Relaxed structures from a DFT study of a Ga dangling bond (backed by two As and one O) near the interface of Al2O3 on cation-terminated In0.5Ga0.5As(001)

They can include metastable forms and reference structures, such as a clean host or a free molecule. Learned potentials proposed many of the starting structures, and made any amorphous part.

A periodic cell (Al116As96Ga56H3In56O196, charge +1), relaxed in HSE06:
523
Lattice="11.849 11.7451 0 -11.849 11.7451 0 0.4268 0.5867 31.418" pbc="T T T"
In -5.336 5.622 0.023
In -11.398 11.844 0.035
Ga -2.749 3.14 0.106
O -3.992 10.568 0.12
O 7.852 10.565 0.121
In 0.51 11.847 0.075
Ga -2.748 14.866 0.068
Ga 2.673 15.053 0.232
In -0.453 6.623 0.276
In -0.417 18.343 0.261
In -5.699 11.779 0.467
In 6.139 11.797 0.454
Ga 2.402 3.536 0.65
Ga -8.937 9.168 0.832
Ga 2.936 9.163 0.844
Ga -2.891 9.263 0.84
Ga 8.964 9.259 0.82
As 4.422 4.757 1.457
As 4.4 16.481 1.521
As -4.19 13.54 1.645
As -1.578 16.445 1.645
As -1.599 4.724 1.678
As 7.652 13.543 1.658
As -4.319 7.451 1.755
As 1.54 7.474 1.813
As 1.702 13.409 1.828
As -4.309 19.185 1.771
As 1.556 19.207 1.814
As 1.606 1.612 1.884
As -1.301 10.768 1.865
As 10.549 10.76 1.871
As -7.422 10.622 2.007
As 4.437 10.629 2.012
In -5.908 14.983 3.063
In 0.062 14.956 3.112
In 5.934 15.005 3.08
In -0.026 3.22 3.196
Ga 3.054 6.077 3.193
Ga -2.812 12.099 3.23
Ga 9.012 12.087 3.218
Ga 3.117 17.826 3.192
Ga -2.968 6.081 3.274
In -5.843 8.956 3.285
In 5.993 8.956 3.28
In 0.078 9.12 3.312
Ga -2.933 17.792 3.254
In 0.092 20.844 3.3
Ga -8.802 12.074 3.435
Ga 3.017 12.09 3.408
As 1.676 4.616 4.647
As -4.207 10.53 4.624
As 7.639 10.513 4.626
As 1.699 16.37 4.627
As -1.566 1.799 4.747
As -4.326 4.617 4.703
As -7.501 7.592 4.735
As -1.541 7.581 4.684
As 4.342 7.563 4.715
As 4.477 13.543 4.723
As -7.37 13.556 4.727
As -1.522 13.581 4.708
As -4.325 16.356 4.681
As -1.534 19.313 4.675
As -10.164 10.532 4.791
As 1.691 10.534 4.79
In 0.093 6.131 6.129
Ga 8.97 9.06 6.144
In -5.794 11.984 6.135
In 6.045 11.981 6.128
In 0.114 17.862 6.113
In 0.053 0.294 6.175
Ga -2.935 3.223 6.215
Ga 3.046 3.215 6.185
In -5.864 6.133 6.174
In 5.99 6.121 6.164
Ga -8.809 9.074 6.241
Ga -2.883 9.077 6.152
Ga 3.031 9.063 6.23
In 0.053 12.052 6.159
Ga -2.915 14.958 6.19
Ga 3.05 14.962 6.169
As 1.675 1.744 7.635
As -1.513 4.684 7.624
As 4.4 4.677 7.649
As -4.26 7.62 7.621
As 7.587 7.611 7.615
As 4.435 10.545 7.629
As 10.318 10.539 7.619
As -7.413 10.561 7.637
As -1.526 10.553 7.616
As -4.249 13.462 7.648
As 1.678 13.491 7.627
As -1.511 16.431 7.61
As 4.397 16.422 7.647
As 1.657 19.334 7.646
As 1.658 7.586 7.65
As 7.588 13.453 7.655
In 0.07 3.207 9.108
Ga 3.039 6.135 9.115
Ga -2.875 6.159 9.087
In -5.847 9.078 9.116
In 0.053 9.079 9.092
In 6.002 9.072 9.113
Ga -8.801 12.019 9.102
Ga -2.875 12.001 9.117
Ga 3.046 12.015 9.09
Ga 8.97 11.996 9.117
In -5.845 14.947 9.106
In 5.997 14.948 9.107
In 0.071 14.951 9.097
Ga -2.872 17.897 9.08
Ga 3.038 17.881 9.111
In 0.055 20.817 9.095
As -10.196 10.549 10.545
As 1.655 10.549 10.543
As -4.239 4.69 10.55
As 1.654 4.695 10.57
As -1.511 7.597 10.578
As 4.419 7.581 10.576
As -4.242 10.532 10.579
As 7.605 10.526 10.579
As -7.443 13.491 10.571
As -1.503 13.471 10.578
As 4.402 13.485 10.567
As 10.343 13.466 10.58
As -4.236 16.436 10.55
As 1.652 16.44 10.565
As -1.514 19.338 10.577
As 4.418 19.328 10.574
Ga -2.865 3.232 12.018
Ga 3.027 3.23 12.011
Ga -2.892 9.043 12.043
Ga 3.002 9.047 11.979
Ga 8.957 9.039 12.043
In -5.806 12.049 12.027
In 6.041 12.048 12.024
Ga -2.863 14.978 12.019
Ga 3.024 14.974 12.005
Ga 3.002 20.792 11.98
In -5.806 6.147 12.07
In 6.045 6.146 12.072
In 0.086 6.152 12.084
In 0.086 12.002 12.068
In 11.935 12.001 12.071
In 0.087 17.895 12.083
As -7.455 10.517 13.363
As 4.394 10.517 13.363
As 1.649 1.814 13.489
As -1.491 4.653 13.542
As 4.416 4.663 13.488
As -1.533 10.498 13.498
As 10.314 10.495 13.499
As -4.228 13.555 13.489
As 1.649 13.56 13.488
As 7.62 13.553 13.488
As -1.49 16.398 13.543
As 4.414 16.407 13.484
As -4.203 7.583 13.58
As 1.662 7.646 13.552
As -4.203 19.327 13.582
As 1.661 19.391 13.551
Ga -8.777 12.021 14.77
Ga 3.073 12.022 14.769
Ga 3.055 6.126 14.944
In -5.864 9.144 14.887
In 5.985 9.145 14.888
Ga -2.863 12.043 14.9
Ga 8.985 12.042 14.899
Ga 3.054 17.869 14.942
In -5.876 14.949 15
In 5.971 14.949 14.998
In 0.082 3.23 15.092
Ga -2.829 6.069 15.076
In -0.039 9.007 15.057
In 0.083 14.975 15.092
Ga -2.828 17.814 15.077
In -0.04 20.751 15.057
As -10.256 10.71 16.224
As 1.594 10.712 16.223
As -4.402 10.768 16.31
As 7.447 10.768 16.31
As -7.33 13.229 16.336
As 4.519 13.229 16.336
As 4.504 7.576 16.379
As 4.504 19.32 16.377
As 1.763 4.707 16.491
As -1.479 13.354 16.487
As 10.369 13.354 16.487
As -4.211 16.292 16.529
As 7.637 16.292 16.527
As 1.763 16.452 16.491
As -1.454 7.45 16.675
As -1.454 19.195 16.677
Ga 2.901 9.063 17.413
Ga 2.901 20.805 17.412
Ga -3.089 9.115 17.496
Ga 8.76 9.115 17.497
Ga -8.768 14.66 17.638
Ga 3.082 14.661 17.639
In -5.434 6.454 17.798
In 6.416 6.454 17.797
In 0.416 0.515 18.013
In 0.417 12.262 18.012
Ga -2.98 14.574 18.009
Ga 8.869 14.574 18.008
O 1.538 8.007 18.163
O 1.539 19.749 18.163
In 0.499 6.2 18.301
In -5.751 12.144 18.286
In 6.098 12.145 18.286
In 0.499 17.943 18.303
O -4.464 8.165 18.391
O 7.385 8.165 18.39
O 1.63 2.133 18.589
O 1.632 13.878 18.591
O -3.994 13.244 18.932
O 7.855 13.246 18.934
H -2.214 3.721 19.026
O -7.501 15.084 18.953
O 4.35 15.085 18.953
H -2.214 15.464 19.029
O -9.005 10.02 19.091
O 2.843 10.024 19.091
O -3.077 10.16 19.119
O 8.772 10.161 19.119
O 3.397 6.026 19.518
O 3.398 17.773 19.52
Al 1.383 8.992 19.596
O -7.483 12.453 19.603
O 4.37 12.455 19.605
Al 1.384 20.733 19.596
O -6.092 10.264 19.674
O 5.757 10.264 19.675
O 0.748 4.636 19.762
Al 4.601 4.842 19.796
Al -4.605 9.301 19.757
Al 7.243 9.301 19.757
O 0.747 16.38 19.763
Al 4.601 16.589 19.797
O -5.76 17.581 19.787
O 6.09 17.583 19.789
O -0.31 9.354 19.851
O -0.183 11.779 19.93
O 11.663 11.78 19.932
O -0.307 21.099 19.851
Al 1.182 2.971 20.074
Al -1.632 10.644 20.125
Al 10.217 10.643 20.126
Al -7.779 10.795 20.144
Al 4.071 10.797 20.144
Al 1.183 14.715 20.076
O -0.029 6.97 20.466
O -0.028 18.714 20.467
Al -7.442 13.999 20.58
Al 4.408 14.002 20.582
O -0.348 2.51 20.823
Al -3.805 13.228 20.753
Al 8.045 13.231 20.754
O -0.347 14.253 20.827
O -5.542 13.96 20.906
O 6.309 13.964 20.91
Al 3.132 6.819 20.998
O 2.305 8.328 20.95
Al 3.132 18.562 21.002
O 2.304 20.071 20.953
O 2.63 2.941 21.092
O -2.244 12.24 21.113
O 9.604 12.242 21.119
O 2.633 14.688 21.093
Al 0.493 5.526 21.244
O -4.622 8.215 21.194
O 7.228 8.213 21.192
Al 0.492 17.269 21.245
Al -0.805 8.35 21.337
Al -0.803 20.094 21.338
Al -5.616 6.718 21.355
Al 6.234 6.715 21.353
O -2.225 9.543 21.407
O -7.064 15.775 21.381
O 4.787 15.778 21.382
O -2.222 21.283 21.404
O -3.245 14.847 21.503
O 8.605 14.852 21.501
Al -0.389 12.59 21.615
Al 11.456 12.593 21.617
O -8.624 10.63 21.796
O 3.226 10.634 21.796
Al -1.516 3.294 21.939
O -4.466 11.943 21.931
O 7.384 11.949 21.935
Al -1.516 15.035 21.945
Al -5.099 15.438 21.911
Al 6.75 15.444 21.913
O 2.156 5.67 21.994
O 4.589 6.931 21.983
O 2.155 17.413 21.994
O 4.588 18.68 21.987
O -0.852 4.918 22.231
O -7.507 12.949 22.175
O 4.345 12.955 22.177
O -0.854 16.661 22.231
Al 3.106 4.091 22.433
O -10.569 12.677 22.383
O 1.282 12.679 22.383
Al 3.106 15.837 22.437
O -4.88 17.189 22.353
O 6.969 17.194 22.356
O -1.917 7.399 22.468
Al -3.318 8.558 22.49
O 0.379 9.049 22.524
Al 2.196 9.26 22.465
O -1.914 19.142 22.47
Al -3.316 20.302 22.487
O 0.379 20.799 22.525
Al 2.195 21.003 22.466
Al -5.827 12.845 22.612
Al 6.025 12.856 22.614
Al -2.825 11.497 22.799
Al 9.018 11.506 22.807
Al -8.944 12.117 22.813
Al 2.908 12.122 22.812
O -0.941 11.442 23.008
O 10.903 11.448 23.018
O -0.806 2.335 23.254
O -0.804 14.082 23.262
O -5.284 14.445 23.359
O 6.569 14.456 23.365
Al -1.529 6.038 23.485
Al -1.529 17.78 23.487
O 1.644 3.756 23.608
O 2.924 8.107 23.624
O 1.647 15.498 23.612
O 2.921 19.851 23.629
O 4.19 4.76 23.699
O -3.261 9.968 23.659
O 8.589 9.969 23.656
O 4.194 16.511 23.697
Al 1.067 2.073 23.777
Al 3.846 6.568 23.791
O -4.212 7.699 23.834
O 7.64 7.695 23.83
Al -0.004 10.227 23.805
Al 1.067 13.815 23.783
Al 3.849 18.315 23.799
Al -0.004 21.975 23.806
Al -4.531 5.997 24.04
O -2.959 12.903 23.955
O 8.88 12.915 23.966
Al -4.53 17.738 24.037
O 1.827 10.332 24.06
O 1.829 22.081 24.06
O -2.858 5.191 24.244
O -2.859 16.931 24.243
O -0.06 6.367 24.44
O -5.638 12.216 24.389
O 6.208 12.226 24.385
O -9.018 13.037 24.356
O 2.83 13.032 24.358
O -0.057 18.107 24.44
Al -4.464 13.52 24.588
Al 7.375 13.534 24.605
Al 1.226 5.121 24.719
O 5.312 6.817 24.733
Al 1.226 16.858 24.728
O 5.312 18.564 24.743
Al -1.503 13.44 24.912
Al 10.35 13.446 24.904
Al -3.641 8.953 25.089
Al 2.435 8.979 25.082
Al 8.215 8.95 25.084
Al 2.435 20.729 25.086
O 0.277 1.479 25.232
O 2.668 5.955 25.248
O -0.789 9.566 25.231
O 0.275 13.213 25.235
Al -6.779 16.423 25.243
Al 5.075 16.419 25.242
O -5.019 16.543 25.243
O 6.838 16.543 25.246
O -0.786 21.31 25.232
O 2.671 17.689 25.256
O -5.463 9.564 25.41
O 6.391 9.563 25.39
O -2.336 19.323 25.545
O -2.341 7.578 25.554
Al -3.276 4.157 25.713
Al -0.415 7.779 25.697
Al -3.282 15.896 25.712
Al -0.409 19.52 25.693
O -1.574 3.376 25.791
O -1.579 15.116 25.802
Al -6.42 8.172 25.899
Al 5.431 8.175 25.876
Al -5.73 11.248 25.876
Al 6.115 11.242 25.856
Al -8.126 13.233 25.873
Al 3.729 13.223 25.878
O -3.977 14.271 26.045
O -7.204 14.799 25.989
O 4.657 14.79 25.964
O 7.874 14.277 26.072
O 1.28 8.322 26.206
O 3.762 8.769 26.202
O 1.281 20.063 26.205
O 3.759 20.522 26.208
O 1.074 4.329 26.308
O -2.065 12.261 26.295
O 9.798 12.263 26.29
O 1.07 16.061 26.313
O 4.615 11.828 26.546
O -7.225 11.863 26.563
O -3.221 9.715 26.682
O 8.632 9.713 26.679
Al -1.528 10.517 26.685
Al 10.327 10.515 26.684
Al 0.767 1.071 26.833
Al 0.78 12.804 26.833
O 4.555 5.383 26.906
O 4.57 17.113 26.911
Al 2.648 5.13 27.014
Al 2.655 16.862 27.017
O -0.679 18.325 27.048
Al -2.44 18.411 27.043
O 0.287 22.939 27.043
Al -0.388 3.694 27.088
O -0.68 6.579 27.051
Al -2.444 6.666 27.053
O -5.244 7.48 27.083
O 6.596 7.497 27.077
O 0.283 11.188 27.056
O 2.431 13.245 27.12
O -9.427 13.261 27.119
Al -0.388 15.414 27.094
O -4.866 12.074 27.236
O 6.984 12.068 27.209
O -3.117 16.815 27.246
O -3.089 5.053 27.26
Al 8.497 13.03 27.364
Al -3.355 13.057 27.381
Al 2.637 8.113 27.581
Al 2.632 19.852 27.583
Al -6.977 15.443 27.744
Al 4.888 15.42 27.729
O -0.238 2.106 27.883
O -0.257 13.818 27.878
O 1.955 6.476 27.983
Al -4.186 8.852 28.02
Al 7.665 8.854 28.016
O 1.953 18.21 27.98
Al 5.617 6.364 28.116
Al 5.635 18.082 28.122
O 3.126 3.845 28.232
O -0.991 9.463 28.199
O 3.137 15.568 28.208
O -0.992 21.225 28.209
Al 5.441 12.13 28.348
Al 0.295 6.234 28.443
O 4.198 7.587 28.4
O 6.103 9.734 28.443
Al -6.406 12.169 28.363
Al 0.294 17.959 28.438
O 4.197 19.319 28.39
O -2.96 7.477 28.464
O -5.748 9.703 28.453
O -6.92 13.897 28.543
O 4.941 13.855 28.472
O -3.108 14.446 28.525
O 8.881 14.425 28.536
O -5.58 16.401 28.489
O 6.309 16.359 28.466
O -2.954 19.223 28.455
Al 0.408 10.41 28.597
Al 0.398 22.189 28.599
O -0.048 4.52 28.69
O 2.002 9.538 28.674
Al -8.751 13.717 28.74
Al -3.84 15.998 28.704
Al 8.052 15.969 28.719
O -0.07 16.249 28.686
O 1.99 21.295 28.671
O 9.246 12.071 28.837
Al 3.11 13.716 28.751
O -2.581 12.099 28.856
O -8.115 11.929 29.131
O 3.741 11.917 29.142
Al -1.194 13.108 29.242
Al 10.55 13.213 29.203
Al -1.834 8.493 29.444
Al -6.631 8.565 29.421
Al 5.226 8.592 29.414
Al -1.824 20.232 29.44
O -3.367 9.533 29.488
O 8.472 9.513 29.501
O 6.207 7.14 29.738
O -0.38 7.207 29.679
Al -8.793 10.493 29.74
O -0.035 11.75 29.724
O -0.375 18.944 29.669
O -0.064 23.566 29.683
O -5.663 7.101 29.757
Al 3.056 10.487 29.753
Al -3.767 11.178 29.769
Al 8.074 11.162 29.771
O -5.323 12.046 29.843
O 6.532 12.051 29.833
O 1.745 13.878 29.915
O 1.825 2.201 29.99
Al 0.667 3.55 30.017
Al 0.66 15.28 30.013
O -3.517 4.741 30.444
O -3.51 16.516 30.426
O -0.926 2.699 30.569
O -7.654 9.392 30.568
O 4.209 9.393 30.575
O -0.941 14.415 30.552
H 4.151 14.993 30.688
O 1.434 4.721 31.096
O 1.501 16.386 31.072
O -1.41 8.795 31.179
O -9.687 10.804 31.224
O 2.169 10.774 31.241
O -1.4 20.528 31.176
In -4.801 18.013 31.376
